Relaxed structures: Fm-3m NaBr(100) on P42/ncm AuI(001)

1 cell of NaBr(100) on 1 of AuI(001), with [01-1] along [100]; the film is strained by +2.7% and +2.7% in the plane and −0.9% along its normal. The learned potential PET-MAD placed the film on the substrate, for up to three pairs of terminations. DFT then relaxed up to 6 Å on each side of the interface, with the rest of the substrate held and the rest of the film rigid, and the same atoms of each slab alone.

The interface (6 Au, 7 Br, 6 I and 7 Na atoms), relaxed in r2SCAN+rVV10:
26
Lattice="4.2777 0 0 0 4.2777 0 0 0 53.76" pbc="T T F"
I 0 2.143 7.233
Au 1.066 1.072 9.397
Au 3.212 3.21 9.398
I 2.139 0 11.558
I 0 2.139 14.265
Au 3.208 1.069 16.412
Au 1.069 3.208 16.412
I 2.139 0 18.558
I 0.009 2.141 21.277
Au 1.094 1.077 23.42
Au 3.213 3.216 23.419
I 2.17 0.025 25.577
Br 2.408 2.167 28.921
Na 0.26 0.025 28.993
Br 0.262 0.031 31.877
Na 2.402 2.17 31.854
Na 0.259 0.033 34.791
Br 2.397 2.172 34.791
Br 0.259 0.033 37.711
Na 2.397 2.172 37.711
Na 0.259 0.033 40.631
Br 2.397 2.172 40.631
Br 0.257 0.029 43.538
Na 2.408 2.175 43.574
Na 0.262 0.03 46.411
Br 2.398 2.166 46.53

The strained slab of Fm-3m NaBr(100) alone (7 Br and 7 Na atoms), relaxed in r2SCAN+rVV10:
14
Lattice="4.2777 0 0 0 4.2777 0 0 0 30.72" pbc="T T F"
Br 2.395 2.17 6.54
Na 0.257 0.032 6.658
Br 0.253 0.033 9.535
Na 2.393 2.171 9.499
Na 0.254 0.035 12.441
Br 2.393 2.174 12.441
Br 0.254 0.035 15.361
Na 2.393 2.174 15.361
Na 0.254 0.035 18.28
Br 2.393 2.174 18.28
Br 0.252 0.032 21.187
Na 2.403 2.178 21.224
Na 0.257 0.033 24.061
Br 2.393 2.169 24.18
